Relaxed structures: Rh(001) on MoN(0001) (δ-MoN structure)

The metal film is strained to fit the substrate, and the learned potential PET-MAD placed it. DFT then relaxed the substrate's upper half and the film's two nearest planes, with the rest of the film rigid.

The substrate's slab alone (64 Mo and 64 N atoms), relaxed in r2SCAN+rVV10:
128
Lattice="11.4469 0 0 -5.7234 9.9133 0 0 0 28.7773" pbc="T T F"
N 1.433 0.835 5.507
N 4.284 0.833 5.5
N 7.156 0.835 5.507
N 10.008 0.833 5.5
N 2.853 3.297 5.509
N 8.576 3.297 5.509
N -1.429 5.792 5.507
N 1.422 5.79 5.5
N 4.294 5.792 5.507
N 7.146 5.79 5.5
N -0.009 8.253 5.509
N 5.715 8.253 5.509
Mo 2.859 0.045 6.61
Mo 8.582 0.045 6.61
Mo 1.474 2.451 6.612
Mo 4.248 2.454 6.607
Mo 7.197 2.451 6.612
Mo 9.972 2.454 6.607
Mo -0.003 5.002 6.61
Mo 5.72 5.002 6.61
Mo -1.388 7.408 6.612
Mo 1.387 7.411 6.607
Mo 4.335 7.408 6.612
Mo 7.11 7.411 6.607
Mo 5.722 0 6.669
Mo 11.445 0 6.669
Mo 2.86 4.957 6.669
Mo 8.584 4.957 6.669
N 0.003 3.298 7.914
N 5.727 3.298 7.914
N -2.859 8.255 7.914
N 2.865 8.255 7.914
N 1.44 0.82 8.093
N 4.271 0.84 8.061
N 7.164 0.82 8.093
N 9.994 0.84 8.061
N 2.863 3.303 8.106
N 8.586 3.303 8.106
N -1.422 5.777 8.093
N 1.409 5.797 8.061
N 4.302 5.777 8.093
N 7.133 5.797 8.061
N 0.001 8.26 8.106
N 5.724 8.26 8.106
Mo 1.321 2.517 9.449
Mo 7.044 2.517 9.449
Mo -1.541 7.473 9.449
Mo 4.182 7.473 9.449
Mo 5.654 0.058 9.484
Mo 11.377 0.058 9.484
Mo -1.311 2.506 9.453
Mo 4.413 2.506 9.453
Mo 0.048 4.83 9.457
Mo 5.772 4.83 9.457
Mo 2.792 5.015 9.484
Mo 8.515 5.015 9.484
Mo -4.173 7.462 9.453
Mo 1.551 7.462 9.453
Mo -2.813 9.787 9.457
Mo 2.91 9.787 9.457
N 2.862 1.652 10.747
N 8.585 1.652 10.747
N 0 6.609 10.747
N 5.723 6.609 10.747
N 0 1.651 10.925
N 5.723 1.651 10.925
N -1.432 4.131 10.925
N 1.432 4.131 10.925
N 4.292 4.131 10.925
N 7.155 4.131 10.925
N -2.862 6.608 10.925
N 2.862 6.608 10.925
N -4.293 9.088 10.925
N -1.43 9.088 10.925
N 1.43 9.088 10.925
N 4.293 9.088 10.925
Mo 2.843 0.135 12.288
Mo 8.567 0.135 12.288
Mo 1.479 2.418 12.268
Mo 4.227 2.41 12.273
Mo 7.202 2.418 12.268
Mo 9.95 2.41 12.273
Mo -2.834 4.944 12.286
Mo 2.889 4.944 12.286
Mo -0.018 5.091 12.288
Mo 5.705 5.091 12.288
Mo -1.383 7.374 12.268
Mo 1.365 7.367 12.273
Mo 4.341 7.374 12.268
Mo 7.088 7.367 12.273
Mo -5.696 9.9 12.286
Mo 0.027 9.9 12.286
N 4.307 0.839 13.704
N 10.031 0.839 13.704
N -0.009 3.325 13.673
N 5.715 3.325 13.673
N 1.445 5.795 13.704
N 7.169 5.795 13.704
N -2.871 8.281 13.673
N 2.853 8.281 13.673
N 1.425 0.839 13.761
N 7.149 0.839 13.761
N -1.436 5.796 13.761
N 4.287 5.796 13.761
Mo 1.454 2.534 14.991
Mo 7.177 2.534 14.991
Mo -1.408 7.49 14.991
Mo 4.315 7.49 14.991
Mo 2.899 0.019 15.077
Mo 8.623 0.019 15.077
Mo -0.02 0.053 15.109
Mo 5.704 0.053 15.109
Mo -1.427 2.472 15.075
Mo 4.296 2.472 15.075
Mo -2.881 5.009 15.109
Mo 0.038 4.976 15.077
Mo 2.842 5.009 15.109
Mo 5.761 4.976 15.077
Mo -4.289 7.429 15.075
Mo 1.434 7.429 15.075
N 2.855 3.319 16.066
N 8.579 3.319 16.066
N -0.007 8.276 16.066
N 5.717 8.276 16.066
N 4.299 0.86 16.213
N 10.022 0.86 16.213
N 1.437 5.816 16.213
N 7.16 5.816 16.213

The strained film alone (60 Rh atoms), relaxed in r2SCAN+rVV10:
60
Lattice="11.4469 0 0 -5.7234 9.9133 0 0 0 28.7773" pbc="T T F"
Rh 2.781 1.339 18.607
Rh 6.596 1.339 18.607
Rh 10.412 1.339 18.607
Rh 0.873 3.322 18.607
Rh 4.689 3.322 18.607
Rh 8.504 3.322 18.607
Rh -1.035 5.304 18.607
Rh 2.781 5.304 18.607
Rh 6.596 5.304 18.607
Rh -2.943 7.287 18.607
Rh 0.873 7.287 18.607
Rh 4.689 7.287 18.607
Rh -4.85 9.27 18.607
Rh -1.035 9.27 18.607
Rh 2.781 9.27 18.607
Rh 0.87 1.339 20.369
Rh 4.686 1.339 20.369
Rh 8.502 1.339 20.369
Rh -1.038 3.321 20.369
Rh 2.778 3.321 20.369
Rh 6.594 3.321 20.369
Rh -2.945 5.304 20.369
Rh 0.87 5.304 20.369
Rh 4.686 5.304 20.369
Rh -1.038 7.287 20.369
Rh 2.778 7.287 20.369
Rh 6.594 7.287 20.369
Rh -2.945 9.269 20.369
Rh 0.87 9.269 20.369
Rh 4.686 9.269 20.369
Rh 2.779 1.339 22.217
Rh 6.594 1.339 22.217
Rh 10.41 1.339 22.217
Rh 0.871 3.322 22.217
Rh 4.687 3.322 22.217
Rh 8.502 3.322 22.217
Rh -1.037 5.304 22.217
Rh 2.779 5.304 22.217
Rh 6.594 5.304 22.217
Rh -2.945 7.287 22.217
Rh 0.871 7.287 22.217
Rh 4.687 7.287 22.217
Rh -4.852 9.27 22.217
Rh -1.037 9.27 22.217
Rh 2.779 9.27 22.217
Rh 0.871 1.339 24.111
Rh 4.687 1.339 24.111
Rh 8.502 1.339 24.111
Rh -1.037 3.322 24.111
Rh 2.779 3.322 24.111
Rh 6.594 3.322 24.111
Rh -2.945 5.304 24.111
Rh 0.871 5.304 24.111
Rh 4.687 5.304 24.111
Rh -1.037 7.287 24.111
Rh 2.779 7.287 24.111
Rh 6.594 7.287 24.111
Rh -2.945 9.27 24.111
Rh 0.871 9.27 24.111
Rh 4.687 9.27 24.111
